Relaxed structures: In0.3125Ga0.6875As/Al0.125Ga0.875As0.75Sb0.25 on GaAs(001)

Each layer is strained to the substrate's lattice, and an alloy is one quasirandom cell.

A superlattice of the two layers (Al4As43Ga35In9Sb5), relaxed in r2SCAN:
96
Lattice="7.9917 0 0 0 7.9917 0 0 0 35.3856" pbc="T T T"
In 0.035 7.978 0.728
In 3.958 0.089 0.806
Ga 3.95 3.941 0.808
In 0.032 4.01 0.75
As 5.91 4.06 2.24
As 6.015 7.917 2.33
As 2.065 3.97 2.379
As 1.973 0.023 2.46
Ga 5.971 5.969 3.748
In 6.004 2.017 3.822
Ga 2.011 5.978 3.807
Ga 1.992 2.012 3.864
As 4.019 5.989 5.215
As 7.961 5.975 5.195
As 3.919 1.997 5.343
As 0.081 2.008 5.365
Ga 4.002 4.03 6.68
Ga 7.983 4.04 6.697
Ga 7.982 7.942 6.695
Ga 4.001 7.952 6.679
As 5.986 4 8.123
As 2.003 4.099 8.054
As 2.012 7.885 8.071
As 5.972 7.988 8.141
In 2.018 2.008 9.57
Ga 5.969 2.012 9.571
Ga 2.018 5.979 9.558
Ga 5.973 5.981 9.565
As 0.013 5.993 10.915
As 7.893 1.986 11.036
As 3.981 5.913 11.006
As 4.088 2.091 11.131
In 0.007 4.032 12.597
Ga 3.999 4.046 12.591
In 0.01 7.944 12.614
In 3.995 7.954 12.605
As 2.096 4.003 14.146
As 5.902 4.119 14.1
As 5.995 7.866 14.216
As 2.008 -0.001 14.265
Ga 2.032 2.032 15.618
In 5.964 2.027 15.615
Ga 2.02 5.965 15.63
Ga 5.978 5.959 15.681
As 0.098 2.026 17.084
As 0.018 5.958 17.063
As 3.984 5.979 17.1
As 3.901 2.005 17.168
Ga 0.044 0.006 18.453
Ga 0.028 3.983 18.52
Al 3.968 7.972 18.518
Ga 3.977 4.009 18.553
As 6.02 0.02 19.848
As 6.011 3.973 19.925
As 1.987 7.991 19.949
As 1.987 3.987 19.978
Ga 1.919 5.995 21.347
Ga 6.071 6.025 21.257
Al 2.005 1.986 21.399
Ga 5.994 1.961 21.351
As 4.019 1.961 22.827
As 7.976 1.974 22.775
Sb 4.027 6.007 22.834
As 7.958 6.017 22.777
Ga 7.919 3.994 24.139
Ga 7.983 0.004 24.234
Ga 4.108 3.892 24.303
Ga 4.004 0.077 24.393
As 1.94 0.02 25.731
As 6.052 0.015 25.734
Sb 1.955 3.984 25.73
As 6.074 3.98 25.724
Ga 6.088 5.995 27.141
Ga 6.106 1.998 27.157
Ga 1.9 6.091 27.229
Ga 1.88 1.908 27.252
Sb 4.019 1.974 28.695
As 7.959 1.973 28.72
Sb 4.019 6.025 28.702
As 7.964 6.022 28.715
Ga 7.982 3.985 30.111
Ga 7.945 0.016 30.185
Ga 3.993 3.997 30.282
Al 4.017 0.007 30.366
As 1.948 0.037 31.646
As 1.942 3.971 31.6
As 6.035 3.984 31.625
As 6.024 0.023 31.724
Ga 1.904 5.981 32.972
Al 1.986 2.025 33.101
Ga 5.998 2.04 33.138
Ga 6.074 5.966 33.053
As 0.013 2.01 34.508
Sb 3.954 5.922 34.538
As 0.027 5.984 34.472
As 3.976 2.106 34.561
